Relaxed structures from a DFT study of SiCl4 adsorbed on bare anatase TiO2(101)

They can include metastable forms and reference structures, such as a clean host or a free molecule. Learned potentials proposed many of the starting structures, and made any amorphous part.

A slab (Cl4O96SiTi48), relaxed in r2SCAN+rVV10 with the first 36 atoms held:
149
Lattice="11.3252 0 0 0 10.2475 0 0 0 34" pbc="T T F"
O 3.773 1.525 5
O 7.548 1.525 5
O 11.323 1.525 5
O 1.885 6.649 5
O 5.661 6.649 5
O 9.436 6.649 5
O 1.886 3.627 5.66
O 5.661 3.627 5.66
O 9.436 3.627 5.66
O 3.773 8.751 5.66
O 7.548 8.751 5.66
O 11.323 8.751 5.66
Ti 3.774 3.12 5.878
Ti 7.549 3.12 5.878
Ti 11.324 3.12 5.878
Ti 1.886 8.243 5.878
Ti 5.661 8.243 5.878
Ti 9.436 8.243 5.878
Ti 3.773 0.345 6.408
Ti 7.548 0.345 6.408
Ti 11.323 0.345 6.408
O 3.773 5.083 6.402
O 7.548 5.083 6.402
O 11.323 5.083 6.402
Ti 1.885 5.469 6.408
Ti 5.66 5.469 6.408
Ti 9.435 5.469 6.408
O 1.886 10.207 6.402
O 5.661 10.207 6.402
O 9.436 10.207 6.402
O 3.773 2.171 7.378
O 7.549 2.171 7.378
O 11.324 2.171 7.378
O 1.886 7.295 7.378
O 5.661 7.295 7.378
O 9.436 7.295 7.378
O 1.886 5.04 8.451
O 5.661 5.039 8.453
O 9.435 5.04 8.451
O 3.773 10.164 8.451
O 7.548 10.164 8.451
O 11.323 10.164 8.45
Ti 3.773 1.669 9.321
Ti 7.548 1.669 9.321
Ti 11.323 1.669 9.321
Ti 1.886 6.792 9.321
Ti 5.661 6.789 9.321
Ti 9.436 6.792 9.321
O 1.886 2.069 9.371
O 5.661 2.069 9.371
O 9.436 2.069 9.371
O 3.774 7.192 9.371
O 7.548 7.192 9.371
O 11.323 7.192 9.37
O 3.774 3.564 9.944
O 7.548 3.564 9.944
O 11.323 3.565 9.944
O 1.886 8.688 9.942
O 5.661 8.688 9.942
O 9.436 8.688 9.942
Ti 5.661 3.948 9.997
Ti 1.886 3.95 9.991
Ti 9.436 3.95 9.991
Ti 3.774 9.073 9.99
Ti 7.548 9.073 9.99
Ti 11.323 9.074 9.989
O 3.774 0.608 10.845
O 7.548 0.608 10.845
O 11.323 0.607 10.844
O 1.886 5.732 10.844
O 5.661 5.73 10.846
O 9.436 5.732 10.844
O 1.888 3.527 11.96
O 5.661 3.522 11.967
O 9.434 3.527 11.96
O 3.774 8.65 11.958
O 7.548 8.65 11.958
O 11.323 8.65 11.958
Ti 3.773 0.186 12.811
Ti 7.548 0.186 12.811
Ti 11.323 0.185 12.811
Ti 1.886 5.31 12.813
Ti 5.661 5.303 12.813
Ti 9.436 5.31 12.813
O 1.886 0.572 12.86
O 5.661 0.572 12.863
O 9.435 0.572 12.86
O 3.774 5.694 12.86
O 7.548 5.694 12.86
O 11.324 5.695 12.86
O 3.773 2.064 13.443
O 7.549 2.064 13.443
O 11.323 2.068 13.428
O 1.886 7.19 13.435
O 5.661 7.188 13.435
O 9.436 7.19 13.435
Ti 1.885 2.467 13.484
Ti 5.661 2.462 13.502
Ti 9.436 2.467 13.484
Ti 3.775 7.588 13.481
Ti 7.547 7.588 13.481
Ti 11.324 7.592 13.483
O 3.774 9.342 14.348
O 7.548 9.342 14.348
O 11.324 9.344 14.349
O 1.887 4.223 14.352
O 5.661 4.22 14.356
O 9.435 4.223 14.352
O 1.871 1.975 15.428
O 5.661 1.965 15.447
O 9.45 1.974 15.428
O 3.772 7.093 15.429
O 7.55 7.093 15.429
O 11.324 7.092 15.431
Ti 1.887 3.802 16.394
Ti 5.661 3.798 16.391
Ti 9.435 3.803 16.394
O 3.773 4.192 16.392
O 7.549 4.192 16.393
O 11.324 4.193 16.391
Ti 3.771 8.929 16.382
Ti 7.551 8.929 16.383
Ti 11.324 8.92 16.395
O 1.883 9.311 16.383
O 5.661 9.319 16.389
O 9.439 9.311 16.383
Ti 1.88 1.024 16.925
Ti 9.441 1.024 16.926
Ti 11.324 6.146 16.933
Ti 3.775 6.152 16.933
Ti 7.547 6.152 16.933
Ti 5.661 1.016 16.964
O 3.76 0.527 17.125
O 7.561 0.527 17.126
O 11.324 0.512 17.162
O 1.887 5.643 17.16
O 5.661 5.645 17.157
O 9.435 5.643 17.159
O 1.885 2.624 17.803
O 5.662 2.638 17.809
O 9.439 2.624 17.803
O 11.324 7.747 17.806
O 3.778 7.756 17.8
O 7.544 7.756 17.8
Cl 5.659 10.173 19.685
Cl 7.361 2.649 20.53
Cl 4.019 2.674 20.566
Si 5.686 1.591 20.887
Cl 5.702 0.923 22.795

A slab (Cl4O96SiTi48), relaxed in r2SCAN+rVV10 with the first 36 atoms held:
149
Lattice="11.3252 0 0 0 10.2475 0 0 0 34" pbc="T T F"
O 3.773 1.525 5
O 7.548 1.525 5
O 11.323 1.525 5
O 1.885 6.649 5
O 5.661 6.649 5
O 9.436 6.649 5
O 1.886 3.627 5.66
O 5.661 3.627 5.66
O 9.436 3.627 5.66
O 3.773 8.751 5.66
O 7.548 8.751 5.66
O 11.323 8.751 5.66
Ti 3.774 3.12 5.878
Ti 7.549 3.12 5.878
Ti 11.324 3.12 5.878
Ti 1.886 8.243 5.878
Ti 5.661 8.243 5.878
Ti 9.436 8.243 5.878
Ti 3.773 0.345 6.408
Ti 7.548 0.345 6.408
Ti 11.323 0.345 6.408
O 3.773 5.083 6.402
O 7.548 5.083 6.402
O 11.323 5.083 6.402
Ti 1.885 5.469 6.408
Ti 5.66 5.469 6.408
Ti 9.435 5.469 6.408
O 1.886 10.207 6.402
O 5.661 10.207 6.402
O 9.436 10.207 6.402
O 3.773 2.171 7.378
O 7.549 2.171 7.378
O 11.324 2.171 7.378
O 1.886 7.295 7.378
O 5.661 7.295 7.378
O 9.436 7.295 7.378
O 5.66 5.042 8.45
O 1.885 5.041 8.45
O 9.436 5.041 8.45
O 3.773 10.162 8.453
O 7.548 10.162 8.453
O 11.323 10.163 8.453
Ti 3.772 1.666 9.321
Ti 7.549 1.666 9.322
Ti 11.323 1.668 9.322
Ti 1.885 6.794 9.321
Ti 5.66 6.795 9.32
Ti 9.436 6.794 9.321
O 1.885 2.068 9.371
O 5.66 2.067 9.371
O 9.436 2.068 9.371
O 3.773 7.194 9.37
O 7.548 7.194 9.37
O 11.323 7.194 9.371
O 3.773 3.564 9.939
O 7.548 3.564 9.939
O 11.323 3.565 9.941
O 1.885 8.688 9.947
O 5.66 8.688 9.947
O 9.435 8.688 9.947
Ti 5.66 3.948 9.986
Ti 1.885 3.95 9.989
Ti 9.435 3.95 9.989
Ti 3.773 9.074 9.995
Ti 7.548 9.074 9.995
Ti 11.323 9.075 9.994
O 3.771 0.607 10.846
O 7.55 0.607 10.846
O 11.323 0.608 10.846
O 1.886 5.732 10.844
O 5.66 5.734 10.844
O 9.434 5.732 10.844
O 1.885 3.527 11.957
O 5.66 3.527 11.951
O 9.435 3.527 11.957
O 3.774 8.647 11.968
O 7.546 8.647 11.967
O 11.323 8.651 11.965
Ti 3.77 0.181 12.816
Ti 7.549 0.181 12.816
Ti 11.322 0.184 12.817
Ti 1.884 5.312 12.811
Ti 5.66 5.316 12.803
Ti 9.435 5.312 12.811
O 1.884 0.57 12.863
O 5.66 0.569 12.857
O 9.435 0.57 12.863
O 3.773 5.699 12.862
O 7.547 5.699 12.862
O 11.322 5.699 12.859
O 3.771 2.066 13.43
O 7.548 2.066 13.43
O 11.322 2.066 13.434
O 1.884 7.19 13.44
O 9.436 7.19 13.44
Ti 1.885 2.468 13.481
Ti 5.66 2.461 13.468
Ti 9.435 2.468 13.481
O 5.66 7.186 13.456
Ti 3.771 7.59 13.499
Ti 7.549 7.59 13.499
Ti 11.322 7.592 13.49
O 1.881 4.221 14.347
O 5.659 4.216 14.337
O 9.438 4.221 14.347
O 3.773 9.348 14.358
O 7.546 9.348 14.357
O 11.322 9.346 14.357
O 1.885 1.971 15.43
O 5.66 1.968 15.417
O 9.434 1.971 15.43
O 3.748 7.099 15.447
O 7.571 7.099 15.447
O 11.322 7.096 15.438
Ti 1.885 3.804 16.39
Ti 5.659 3.816 16.351
Ti 9.434 3.804 16.39
O 3.768 4.198 16.369
O 7.55 4.198 16.369
O 11.322 4.194 16.38
Ti 3.773 8.925 16.403
Ti 7.545 8.926 16.403
Ti 11.322 8.927 16.402
O 1.885 9.318 16.401
O 5.659 9.321 16.393
O 9.434 9.318 16.401
Ti 1.886 1.028 16.932
Ti 5.659 1.037 16.925
Ti 9.433 1.028 16.932
Ti 11.321 6.146 16.938
Ti 3.77 6.147 16.954
Ti 7.548 6.147 16.953
O 5.659 5.659 17.087
O 3.774 0.527 17.159
O 7.544 0.527 17.159
O 11.322 0.524 17.158
O 1.88 5.638 17.172
O 9.438 5.638 17.173
O 1.887 2.632 17.803
O 5.658 2.649 17.783
O 9.431 2.631 17.804
O 11.322 7.75 17.811
O 3.782 7.757 17.816
O 7.537 7.757 17.816
Cl 3.946 4.849 19.754
Cl 7.347 4.85 19.757
Si 5.645 4.317 20.742
Cl 5.646 2.329 21.064
Cl 5.643 5.285 22.514

A slab (Cl4O96SiTi48), relaxed in r2SCAN+rVV10 with the first 36 atoms held:
149
Lattice="11.3252 0 0 0 10.2475 0 0 0 34" pbc="T T F"
O 3.773 1.525 5
O 7.548 1.525 5
O 11.323 1.525 5
O 1.885 6.649 5
O 5.661 6.649 5
O 9.436 6.649 5
O 1.886 3.627 5.66
O 5.661 3.627 5.66
O 9.436 3.627 5.66
O 3.773 8.751 5.66
O 7.548 8.751 5.66
O 11.323 8.751 5.66
Ti 3.774 3.12 5.878
Ti 7.549 3.12 5.878
Ti 11.324 3.12 5.878
Ti 1.886 8.243 5.878
Ti 5.661 8.243 5.878
Ti 9.436 8.243 5.878
Ti 3.773 0.345 6.408
Ti 7.548 0.345 6.408
Ti 11.323 0.345 6.408
O 3.773 5.083 6.402
O 7.548 5.083 6.402
O 11.323 5.083 6.402
Ti 1.885 5.469 6.408
Ti 5.66 5.469 6.408
Ti 9.435 5.469 6.408
O 1.886 10.207 6.402
O 5.661 10.207 6.402
O 9.436 10.207 6.402
O 3.773 2.171 7.378
O 7.549 2.171 7.378
O 11.324 2.171 7.378
O 1.886 7.295 7.378
O 5.661 7.295 7.378
O 9.436 7.295 7.378
O 7.549 10.166 8.449
O 1.886 5.035 8.462
O 5.659 5.041 8.45
O 9.438 5.041 8.451
O 3.774 10.165 8.457
O 11.323 10.166 8.457
Ti 3.776 1.666 9.319
Ti 7.549 1.673 9.319
Ti 11.321 1.666 9.319
Ti 1.886 6.785 9.304
Ti 5.661 6.797 9.319
Ti 9.437 6.797 9.319
O 1.886 2.071 9.37
O 5.66 2.072 9.37
O 9.437 2.072 9.37
O 0.003 7.192 9.375
O 3.77 7.192 9.375
O 7.549 7.197 9.368
O 7.549 3.566 9.949
O 1.886 8.688 9.94
O 5.659 8.69 9.942
O 9.439 8.69 9.942
O 0 3.564 9.95
O 3.772 3.564 9.95
Ti 1.886 3.928 10.02
Ti 5.66 3.952 9.994
Ti 9.438 3.952 9.994
Ti 0.004 9.072 10.005
Ti 3.769 9.072 10.006
Ti 7.549 9.076 9.99
O 0.011 0.619 10.85
O 3.762 0.619 10.85
O 7.549 0.615 10.837
O 1.886 5.729 10.847
O 5.662 5.739 10.84
O 9.436 5.739 10.84
O 1.886 3.517 12.009
O 5.644 3.54 11.96
O 9.454 3.54 11.96
O 0.005 8.666 11.966
O 3.767 8.666 11.966
O 7.549 8.667 11.954
Ti 3.78 0.203 12.812
Ti 7.549 0.208 12.805
Ti 11.318 0.204 12.812
Ti 1.886 5.325 12.753
Ti 5.662 5.332 12.806
Ti 9.436 5.332 12.806
O 1.886 0.602 12.901
O 5.658 0.598 12.853
O 9.44 0.598 12.853
O 0.004 5.713 12.859
O 3.769 5.713 12.858
O 7.549 5.715 12.853
O 7.549 2.092 13.405
O 1.886 7.204 13.443
O 5.661 7.209 13.425
O 9.437 7.208 13.425
O 0.001 2.073 13.501
O 3.772 2.073 13.501
Ti 5.664 2.49 13.492
Ti 9.434 2.49 13.492
Ti 0.004 7.598 13.504
Ti 3.769 7.597 13.505
Ti 7.549 7.612 13.483
Ti 1.887 2.438 13.599
O 5.662 4.254 14.342
O 9.436 4.254 14.342
O 3.779 9.368 14.342
O 7.549 9.374 14.337
O 11.32 9.368 14.342
O 1.887 4.275 14.359
O 5.728 2.021 15.429
O 9.371 2.021 15.429
O 3.8 7.141 15.443
O 7.549 7.133 15.427
O 11.298 7.141 15.443
O 1.887 2.092 15.622
Ti 1.886 3.899 16.212
Ti 5.656 3.857 16.383
Ti 9.441 3.857 16.383
O -0.001 4.25 16.359
O 7.549 4.242 16.376
O 3.775 4.25 16.359
Ti 3.819 8.982 16.362
Ti 7.549 8.953 16.395
Ti 11.279 8.982 16.361
O 1.887 9.446 16.363
O 5.676 9.354 16.36
O 9.423 9.354 16.361
Ti 5.685 1.084 16.935
Ti 9.414 1.083 16.935
Ti 7.549 6.182 16.929
O 1.887 5.74 17.046
Ti 3.774 6.207 16.985
Ti 11.324 6.207 16.985
O 3.821 0.599 17.077
O 11.278 0.599 17.078
O 7.549 0.541 17.191
Ti 1.887 0.883 17.208
O 5.67 5.692 17.151
O 9.429 5.692 17.151
O 5.648 2.686 17.799
O 9.45 2.686 17.799
O 3.78 7.844 17.79
O 7.549 7.791 17.802
O 11.318 7.844 17.791
O 1.888 2.935 18.059
Cl 1.888 0.105 19.322
Si 1.888 3.776 19.424
Cl 0.22 5 19.535
Cl 3.556 5.001 19.534
Cl 1.889 2.778 21.164
